Relaxed structures from a DFT study of gaseous SiHEt; name: ethylhydridosilicon

They can include metastable forms and fragments. An ion may have rearranged or come apart. Learned potentials proposed many of the starting structures.

The neutral form of SiHEt (2 C, 6 H and 1 Si atoms, singlet), relaxed in ωB97X-D3(BJ):
9
pbc="F F F"
Si 0.252 1.33 -1.031
H -1.205 1.085 -1.402
C -0.163 -0.102 0.816
C 0.555 -0.458 -0.504
H -0.42 0.998 0.892
H -1.119 -0.611 0.916
H 0.457 -0.269 1.695
H 1.599 -0.719 -0.341
H 0.045 -1.254 -1.04

The cation of SiHEt (2 C, 6 H and 1 Si atoms, charge +1, doublet), relaxed in ωB97X-D3(BJ):
9
pbc="F F F"
Si 0.163 1.169 -0.977
H -1.221 1.433 -1.45
C -0.156 -0.123 0.82
C 0.589 -0.528 -0.494
H -0.534 0.958 0.844
H -1.067 -0.696 0.978
H 0.508 -0.149 1.682
H 1.637 -0.761 -0.338
H 0.081 -1.303 -1.066

The anion of SiHEt (2 C, 6 H and 1 Si atoms, charge -1, doublet), relaxed in ωB97X-D3(BJ):
9
pbc="F F F"
Si -0.305 0.406 -1.994
H -1.517 -0.523 -1.717
C -0.158 0.173 0.942
C 0.633 -0.095 -0.342
H 0.393 -0.091 1.858
H -0.433 1.232 1.011
H -1.094 -0.396 0.936
H 1.584 0.455 -0.307
H 0.897 -1.161 -0.387
